Relaxed crystal structures

La18Ni12O41 (Cm), relaxed in r2SCAN:
{"group": "Cm", "cell": {"a": 12.194, "b": 20.178, "c": 7.752, "beta": 107.73}, "sites": [["La", "2a", 0, 0, 0], ["La", "2a", -0.0038, 0, 0.5196], ["La", "2a", 0.3199, 0, 0.1693], ["La", "2a", 0.3182, 0, 0.6702], ["La", "2a", 0.6437, 0, 0.3462], ["La", "2a", 0.6458, 0, 0.8265], ["La", "4b", 0.1468, 0.3199, 0.3295], ["La", "4b", 0.1511, 0.3196, 0.8388], ["La", "4b", 0.3123, 0.1797, 0.6586], ["La", "4b", 0.322, 0.1792, 0.1759], ["La", "4b", 0.4807, 0.3224, -0.0085], ["La", "4b", 0.4873, 0.3232, 0.507], ["Ni", "4b", 0.1499, 0.0968, 0.3321], ["Ni", "4b", 0.1536, 0.0988, 0.8368], ["Ni", "4b", 0.3157, 0.3997, 0.1661], ["Ni", "4b", 0.3143, 0.4044, 0.6672], ["Ni", "4b", 0.4844, 0.0988, 0.5026], ["Ni", "4b", 0.4861, 0.0976, 0.0003], ["O", "2a", 0.1489, 0, 0.2844], ["O", "2a", 0.1715, 0, 0.8819], ["O", "2a", 0.4604, 0, 0.9656], ["O", "2a", 0.5006, 0, 0.53], ["O", "2a", 0.7829, 0, 0.6398], ["O", "4b", 0.0079, 0.2945, 0.0294], ["O", "4b", 0.1338, 0.2052, 0.7957], ["O", "4b", 0.149, 0.1131, 0.0854], ["O", "4b", 0.1459, 0.3901, 0.5823], ["O", "4b", 0.153, 0.0835, 0.5835], ["O", "4b", 0.1567, 0.4175, 0.088], ["O", "4b", 0.1553, 0.2039, 0.3696], ["O", "4b", 0.3064, 0.2986, 0.147], ["O", "4b", 0.3213, 0.0922, 0.4193], ["O", "4b", 0.3144, 0.4055, 0.4071], ["O", "4b", 0.3182, 0.4142, 0.9281], ["O", "4b", 0.3215, 0.1118, 0.9203], ["O", "4b", 0.332, 0.2983, 0.6902], ["O", "4b", 0.467, 0.2082, 0.4715], ["O", "4b", 0.477, 0.4077, 0.2495], ["O", "4b", 0.4855, 0.0915, 0.2564], ["O", "4b", 0.4822, 0.4137, 0.7485], ["O", "4b", 0.4851, 0.1068, 0.7469]]}
